Relaxed surfaces of CuZr6Bi6S19Cl5 (P21/m)

Miller indices refer to the conventional cell with roughly a = 13.0 Å, b = 11.4 Å, c = 12.2 Å, beta = 89.7°. A slab's termination, or an adsorbate's site, needn't be the most stable one. Unless it was free, the lattice is the bulk crystal's, which may come from another functional.

A (20-1) slab (24 Bi, 20 Cl, 4 Cu, 76 S and 24 Zr atoms), relaxed in r2SCAN+rVV10 with the first 74 atoms held:
148
Lattice="11.4052 0 0 0 27.6981 0 0 0 29.8574" pbc="T T F"
Cu 8.554 7.856 13.154
S 2.851 24.074 13.543
S 6.692 24.164 13.498
S 10.416 24.164 13.498
S 6.66 20.236 13.601
S 10.448 20.236 13.601
S 2.851 20.252 13.597
S 8.554 5.709 13.721
Cl 0.963 5.882 13.837
Cl 4.74 5.882 13.837
S 0.966 27.32 13.831
S 4.737 27.32 13.831
S 8.554 27.355 13.84
Bi 0.965 10.926 13.892
Bi 4.737 10.926 13.892
Bi 8.554 11.148 14.006
S 2.851 16.717 13.981
Zr 0.952 18.497 13.951
Zr 4.751 18.497 13.951
Zr 8.554 18.487 13.963
S 2.851 2.676 14.07
S 6.628 2.696 14.099
S 10.48 2.696 14.099
S 6.638 16.745 14.073
S 10.469 16.745 14.073
S 2.851 8.972 14.153
S 6.733 8.953 14.17
S 10.375 8.953 14.17
Cl 2.851 12.862 14.187
Cl 6.625 12.973 14.192
Cl 10.483 12.973 14.192
Bi 8.554 22.878 14.969
Zr 6.629 26.039 15.018
Zr 10.479 26.039 15.018
Zr 2.851 25.968 15.068
Bi 1.017 22.728 15.173
Bi 4.685 22.728 15.173
Bi 6.72 4.97 15.423
Bi 10.388 4.97 15.423
Zr 8.554 1.73 15.528
Zr 0.926 1.659 15.578
Zr 4.776 1.659 15.578
Bi 2.851 4.82 15.627
Cl 0.922 14.725 16.404
Cl 4.78 14.725 16.404
Cl 8.554 14.837 16.409
S 1.031 18.745 16.426
S 4.672 18.745 16.426
S 8.554 18.726 16.443
S 0.936 10.953 16.522
S 4.767 10.953 16.522
S 0.925 25.002 16.497
S 4.777 25.002 16.497
S 8.554 25.022 16.526
Zr 2.851 9.211 16.633
Zr 6.654 9.201 16.645
Zr 10.454 9.201 16.645
S 8.554 10.981 16.615
Bi 2.851 16.551 16.589
Bi 6.668 16.773 16.704
Bi 10.44 16.773 16.704
S 2.851 0.343 16.756
S 6.669 0.378 16.765
S 10.439 0.378 16.765
Cl 6.665 21.816 16.759
Cl 10.443 21.816 16.759
S 2.851 21.989 16.875
S 8.554 7.446 16.999
S 0.957 7.462 16.995
S 4.745 7.462 16.995
S 0.989 3.535 17.098
S 4.713 3.535 17.098
S 8.554 3.624 17.052
Cu 2.851 19.842 17.442
S 2.851 7.148 7.802
S 6.74 7.224 7.821
S 10.368 7.224 7.821
Cl 0.989 16.635 8.027
Cl 4.713 16.635 8.027
S 8.554 16.601 7.954
S 0.965 10.367 8.158
S 4.738 10.367 8.158
S 8.554 10.386 8.177
S 6.635 13.38 8.337
S 10.473 13.38 8.337
S 2.851 13.406 8.372
Cl 2.851 23.754 8.386
S 2.851 19.843 8.531
S 6.705 19.818 8.528
S 10.403 19.818 8.528
Bi 0.966 21.798 8.48
Bi 4.737 21.798 8.48
Bi 8.554 21.972 8.501
Cl 6.639 23.845 8.495
Cl 10.469 23.845 8.495
Cu 8.554 18.502 9.113
Zr 2.851 9.053 9.326
Zr 6.62 9.135 9.305
Zr 10.488 9.135 9.305
Bi 0.993 5.843 9.418
Bi 4.709 5.843 9.418
Bi 8.554 5.988 9.412
Bi 6.699 15.615 9.602
Bi 10.409 15.615 9.602
Zr 0.96 12.378 9.846
Zr 4.742 12.378 9.846
Zr 8.554 12.395 9.814
Bi 2.851 15.495 9.868
S 2.851 4.397 10.571
S 0.952 8.028 10.816
S 4.75 8.028 10.816
Cl 6.626 4.647 10.914
Cl 10.482 4.647 10.914
S 8.554 8.124 10.888
Zr 2.851 19.945 11.041
Zr 6.654 19.971 11.03
Zr 10.453 19.971 11.03
S 0.953 21.78 11.017
S 4.75 21.78 11.017
S 8.554 21.788 11.04
S 2.851 11.098 11.09
S 6.655 11.147 11.095
S 10.453 11.147 11.095
S 8.554 14.402 11.272
S 0.945 18.233 11.348
S 4.758 18.233 11.348
S 0.955 14.311 11.361
S 4.748 14.311 11.361
S 8.554 18.189 11.369
Cu 2.851 4.481 12.727
S 6.657 9.448 19.259
S 10.451 9.448 19.259
S 2.851 9.46 19.251
S 2.851 5.93 19.559
S 6.648 5.924 19.558
S 10.46 5.924 19.558
Zr 0.952 7.77 19.592
Zr 4.751 7.77 19.592
Zr 8.554 7.758 19.59
Cl 0.954 3.82 22.08
Cl 4.749 3.82 22.08
Cl 8.554 3.822 22.078
Bi 2.851 5.8 22.095
Bi 6.651 5.801 22.094
Bi 10.456 5.801 22.094
S 0.951 7.795 22.078
S 4.751 7.795 22.078
S 8.554 7.788 22.078
